Relaxed point defects in K2PbO2 (P-1)

Each is one defect in a periodic cell, named by the atoms that it adds and removes. Nearby atoms may have rearranged, and its site needn't be the most stable one. Unless it was free, the lattice is the bulk crystal's, which may come from another functional.

N in place of one O atom (K24NO23Pb12, charge +1), loosely relaxed in r2SCAN:
60
Lattice="0.2894 -5.7534 -9.3194 0.2133 7.4398 -9.3254 10.9376 6.6023 -0.0162" pbc="T T T"
K 1.392 1.079 -17.001
O 8.666 5.225 -15.31
O 5.737 4.869 -14.491
Pb 7.229 6.514 -14.347
Pb 8.368 3.372 -14.034
K 10.694 6.158 -13.856
K 4.798 2.568 -13.773
Pb 1.102 3.13 -13.782
K 3.277 5.957 -13.782
N 6.494 4.662 -13.236
O 10.495 10.98 -12.796
O 9.94 3.849 -12.689
O 2.749 3.677 -12.56
K 2.936 1.386 -10.965
K 1.19 -2.002 -10.912
K 4.744 4.643 -10.896
K 6.602 8.059 -10.932
K 8.442 11.213 -10.926
K 8.301 4.75 -10.722
K 4.766 -1.895 -10.605
Pb 6.625 1.314 -10.627
K 1.057 4.72 -10.604
Pb 2.921 7.966 -10.556
Pb 10.181 7.978 -10.578
O 5.063 2.303 -9.603
O 1.426 -4.293 -9.492
O 8.262 2.205 -9.464
O 0.954 2.145 -9.388
O 8.67 8.913 -9.433
O 10.444 6.092 -9.342
O 4.582 8.8 -9.307
O 6.813 -0.455 -9.216
O 6.345 5.99 -9.198
O 3.137 6.13 -9.243
O 9.983 12.625 -9.237
O 2.756 -0.637 -9.096
Pb 1.153 0.304 -8.068
Pb 8.566 0.386 -8.101
K 3.028 3.571 -8.097
K 10.335 3.585 -8.071
Pb 4.831 6.921 -8.054
K 6.752 10.173 -8.044
K 2.902 -2.976 -7.756
K 4.77 0.481 -7.759
K 6.62 3.677 -7.796
K 10.295 10.322 -7.78
K 8.433 6.806 -7.704
O 1.403 4.46 -6.096
O 8.706 4.56 -6.098
O 1.031 -2.577 -5.855
O 4.596 3.78 -5.906
Pb 3.047 5.044 -4.908
Pb 10.342 5.237 -4.916
K 8.335 2.31 -4.759
K 0.915 2.152 -4.749
K 6.55 5.165 -4.646
Pb 4.54 2.149 -4.391
O 2.92 3.372 -3.448
O 6.176 2.88 -3.25
K 10.004 7.243 -1.73

N in place of one O atom (K24NO23Pb12, charge +3), loosely relaxed in r2SCAN:
60
Lattice="0.2894 -5.7534 -9.3194 0.2133 7.4398 -9.3254 10.9376 6.6023 -0.0162" pbc="T T T"
O 9.483 7.088 -18.158
K 1.446 1.1 -16.927
Pb 8.806 7.404 -16.021
O 5.265 5.301 -15.343
O 8.489 5.318 -15.142
K 4.663 2.915 -14.22
Pb 8.628 3.167 -14.009
K 3.045 6.139 -13.99
Pb 6.624 5.843 -13.869
Pb 1.004 3.219 -13.767
K 10.806 6.052 -13.609
O 6.852 3.724 -12.729
O 2.723 3.786 -12.664
O 10.478 11.196 -12.728
O 10.075 3.679 -12.599
Pb 6.677 1.708 -11.203
K 2.925 1.419 -11.096
K 4.722 4.709 -11.03
K 1.249 -2.061 -10.864
K 6.583 8.15 -10.929
K 8.4 11.232 -10.918
K 8.439 4.981 -10.787
K 1.222 4.671 -10.673
K 4.633 -1.927 -10.646
Pb 2.911 7.919 -10.551
Pb 10.186 8.068 -10.578
O 5.201 2.305 -9.927
O 1.377 -4.401 -9.474
O 0.969 2.224 -9.422
O 10.499 6.145 -9.409
O 8.668 8.99 -9.409
O 8.211 1.578 -9.304
O 6.372 5.937 -9.317
O 4.552 8.748 -9.305
O 2.823 -0.549 -9.187
O 3.126 6.072 -9.249
N 8.012 0.267 -9.011
Pb 1.214 0.341 -8.134
K 3.028 3.536 -8.112
K 10.334 3.491 -8.068
Pb 4.869 6.83 -8.113
K 4.959 0.353 -7.869
K 6.607 3.601 -7.86
K 6.621 9.948 -7.881
K 8.448 6.741 -7.788
K 2.932 -2.896 -7.741
K 10.289 10.201 -7.704
O 8.618 4.474 -6.168
O 1.351 4.474 -6.132
O 4.59 3.789 -5.974
O 0.885 -2.57 -5.92
Pb 3.043 5.084 -4.997
Pb 10.23 5.295 -5.031
K 1.062 2.109 -4.783
K 6.487 5.24 -4.788
K 8.281 2.425 -4.511
Pb 4.599 2.222 -4.391
O 2.931 3.435 -3.512
O 6.135 3.08 -3.17
K 10.082 7.146 -1.762

N in place of one O atom (K24NO23Pb12, atomic moments summing to 0.7 μB), loosely relaxed in r2SCAN:
60
Lattice="0.2894 -5.7534 -9.3194 0.2133 7.4398 -9.3254 10.9376 6.6023 -0.0162" pbc="T T T"
K 1.404 1.078 -16.996
O 5.256 5.355 -15.421
O 8.497 4.767 -15.23
Pb 6.914 6.034 -14.277
K 4.909 3.048 -14.058
K 3.151 6.079 -13.918
K 10.447 6.082 -13.943
Pb 1.151 3.093 -13.785
Pb 8.424 3.112 -13.741
O 6.857 4.39 -12.783
O 10.48 10.878 -12.803
O 2.782 3.755 -12.597
O 10.081 3.774 -12.591
K 3.006 1.443 -10.982
K 6.615 8.007 -11.001
K 8.483 11.139 -10.956
K 1.198 -2.004 -10.914
K 4.836 4.606 -10.916
K 4.727 -1.943 -10.61
K 1.093 4.695 -10.616
K 8.385 4.719 -10.592
Pb 2.894 7.925 -10.586
Pb 10.23 7.923 -10.602
Pb 6.588 1.367 -10.535
O 1.446 -4.312 -9.48
O 5.042 2.333 -9.463
O 8.688 8.858 -9.509
O 0.965 2.156 -9.396
O 8.304 2.202 -9.376
O 4.579 8.741 -9.406
N 6.847 -0.51 -9.264
O 3.149 6.094 -9.266
O 10.468 6.098 -9.272
O 2.746 -0.609 -9.18
O 6.372 5.994 -9.161
O 10.048 12.579 -9.233
Pb 1.208 0.324 -8.077
Pb 8.587 0.317 -8.098
K 10.358 3.556 -8.056
Pb 4.822 6.921 -8.073
K 6.655 10.066 -8.058
K 3.034 3.573 -8.049
K 10.233 10.266 -7.772
K 2.988 -2.929 -7.746
K 4.76 0.254 -7.651
K 6.616 3.697 -7.72
K 8.441 6.841 -7.672
O 1.344 4.504 -6.067
O 8.663 4.523 -6.062
O 0.969 -2.627 -5.88
O 4.587 3.966 -5.876
Pb 2.979 5.156 -4.88
Pb 10.309 5.166 -4.886
K 8.298 2.176 -4.783
K 0.958 2.179 -4.746
K 6.546 5.239 -4.564
Pb 4.541 2.248 -4.458
O 2.93 3.435 -3.465
O 6.183 2.896 -3.276
K 10.026 7.219 -1.682

N in place of one O atom (K24NO23Pb12, charge +2, atomic moments summing to 0.8 μB), loosely relaxed in r2SCAN:
60
Lattice="0.2894 -5.7534 -9.3194 0.2133 7.4398 -9.3254 10.9376 6.6023 -0.0162" pbc="T T T"
K 1.426 1.059 -16.952
O 8.653 4.922 -15.214
N 5.62 5.05 -14.565
Pb 7.397 6.528 -14.491
K 4.639 2.561 -13.889
Pb 8.496 3.157 -13.922
Pb 1.053 3.225 -13.776
K 10.722 6.106 -13.81
K 3.094 6.092 -13.739
O 6.174 4.697 -13.422
O 10.489 11.115 -12.777
O 2.724 3.738 -12.574
O 9.969 3.769 -12.615
K 2.934 1.406 -10.979
K 6.626 8.072 -10.951
K 1.246 -2.022 -10.874
K 4.719 4.651 -10.915
K 8.455 11.222 -10.919
K 4.772 -1.899 -10.607
Pb 6.65 1.351 -10.634
K 1.058 4.723 -10.566
Pb 10.212 7.983 -10.58
K 8.422 4.733 -10.545
Pb 2.94 7.971 -10.512
O 5.08 2.324 -9.637
O 1.452 -4.305 -9.424
O 0.971 2.158 -9.385
O 8.288 2.167 -9.378
O 8.692 8.91 -9.442
O 6.796 -0.453 -9.277
O 6.373 5.969 -9.266
O 10.468 6.093 -9.342
O 4.611 8.791 -9.275
O 3.166 6.119 -9.216
O 2.769 -0.624 -9.11
O 9.969 12.617 -9.138
Pb 1.174 0.311 -8.073
Pb 8.492 0.347 -8.09
K 3.032 3.569 -8.087
Pb 4.887 6.893 -8.071
K 6.765 10.138 -8.107
K 10.376 3.565 -8.026
K 4.76 0.491 -7.789
K 6.604 3.68 -7.78
K 10.319 10.291 -7.77
K 2.928 -2.938 -7.715
K 8.435 6.806 -7.749
O 1.4 4.435 -6.061
O 8.666 4.581 -6.121
O 4.598 3.745 -5.903
O 0.983 -2.48 -5.848
Pb 3.063 4.999 -4.891
Pb 10.271 5.318 -4.949
K 1.006 2.124 -4.748
K 8.356 2.353 -4.719
K 6.526 5.162 -4.637
Pb 4.6 2.126 -4.383
O 2.958 3.316 -3.448
O 6.204 2.894 -3.236
K 10.061 7.178 -1.634

N in place of one O atom (K24NO23Pb12, charge -1), loosely relaxed in r2SCAN:
60
Lattice="0.2894 -5.7534 -9.3194 0.2133 7.4398 -9.3254 10.9376 6.6023 -0.0162" pbc="T T T"
K 1.377 1.094 -16.997
O 5.229 5.327 -15.384
O 8.492 4.792 -15.232
Pb 6.902 6.049 -14.294
K 4.937 3.031 -14.003
K 10.431 6.11 -13.969
K 3.157 6.09 -13.907
Pb 1.167 3.106 -13.776
Pb 8.428 3.143 -13.736
O 6.872 4.43 -12.784
O 10.494 10.892 -12.807
O 2.794 3.775 -12.585
O 10.099 3.794 -12.598
K 3.036 1.448 -10.959
K 6.626 8.033 -10.993
K 1.199 -1.998 -10.909
K 4.859 4.578 -10.898
K 8.476 11.193 -10.92
K 4.793 -1.88 -10.608
K 1.095 4.7 -10.607
K 8.384 4.702 -10.593
Pb 2.899 7.941 -10.587
Pb 10.231 7.929 -10.602
Pb 6.587 1.317 -10.515
O 1.455 -4.297 -9.481
O 8.694 8.853 -9.501
O 0.963 2.158 -9.39
O 5.013 2.339 -9.421
O 8.317 2.258 -9.396
O 4.584 8.757 -9.407
N 6.856 -0.494 -9.261
O 3.156 6.114 -9.262
O 10.463 6.106 -9.27
O 2.726 -0.614 -9.181
O 6.37 6.01 -9.161
O 10.085 12.572 -9.242
Pb 1.208 0.326 -8.069
Pb 8.543 0.312 -8.124
Pb 4.826 6.941 -8.066
K 6.652 10.171 -8.075
K 10.345 3.535 -8.046
K 3.034 3.583 -8.046
K 10.216 10.299 -7.781
K 3.002 -2.912 -7.746
K 4.791 0.266 -7.667
K 6.617 3.668 -7.742
K 8.434 6.847 -7.674
O 1.34 4.507 -6.06
O 8.671 4.558 -6.053
O 0.981 -2.618 -5.88
O 4.585 3.995 -5.869
Pb 2.973 5.178 -4.878
Pb 10.326 5.181 -4.883
K 8.312 2.193 -4.79
K 0.964 2.194 -4.739
Pb 4.523 2.263 -4.467
K 6.553 5.241 -4.537
O 2.933 3.467 -3.453
O 6.18 2.874 -3.3
K 10 7.2 -1.655
